Relaxed crystal structures

Sc2ZrSi2 (Pmc21), no spin, relaxed in r2SCAN:
{"group": "Pmc2_1", "cell": {"a": 3.825, "b": 7.047, "c": 7.058}, "sites": [["Sc", "2a", 0, 0.0772, 0], ["Sc", "2b", 0.5, 0.2541, 0.3287], ["Zr", "2a", 0, 0.422, 0.6543], ["Si", "2b", 0.5, 0.1287, 0.7031], ["Si", "2b", 0.5, 0.3739, 0.9485]]}

Y2NiSi2 (Cmcm), relaxed in r2SCAN:
{"group": "Cmcm", "cell": {"a": 4.094, "b": 24.212, "c": 3.995}, "sites": [["Y", "4c", 0, 0.4277, 0.25], ["Y", "4c", 0, 0.7002, 0.25], ["Ni", "4c", 0, 0.1194, 0.25], ["Si", "4c", 0, 0.0282, 0.25], ["Si", "4c", 0, 0.8315, 0.25]]}

LuZr2Si2 (P4/mbm), relaxed in r2SCAN:
{"group": "P4/mbm", "cell": {"a": 7.215, "c": 3.734}, "sites": [["Lu", "2a", 0, 0, 0], ["Zr", "4h", 0.1703, 0.6703, 0.5], ["Si", "4g", 0.3788, 0.8788, 0]]}

Y2NiSi2 (Amm2), relaxed in r2SCAN:
{"group": "Amm2", "cell": {"a": 3.955, "b": 4.151, "c": 24.018}, "sites": [["Y", "2a", 0, 0, 0.429], ["Y", "2a", 0, 0, 0.698], ["Ni", "2a", 0, 0, 0.1167], ["Si", "2a", 0, 0, 0.0225], ["Si", "2a", 0, 0, 0.8252], ["Y", "2b", 0.5, 0, 0.5687], ["Y", "2b", 0.5, 0, 0.2946], ["Si", "2b", 0.5, 0, 0.8857], ["Ni", "2b", 0.5, 0, 0.9774], ["Si", "2b", 0.5, 0, 0.1654]]}
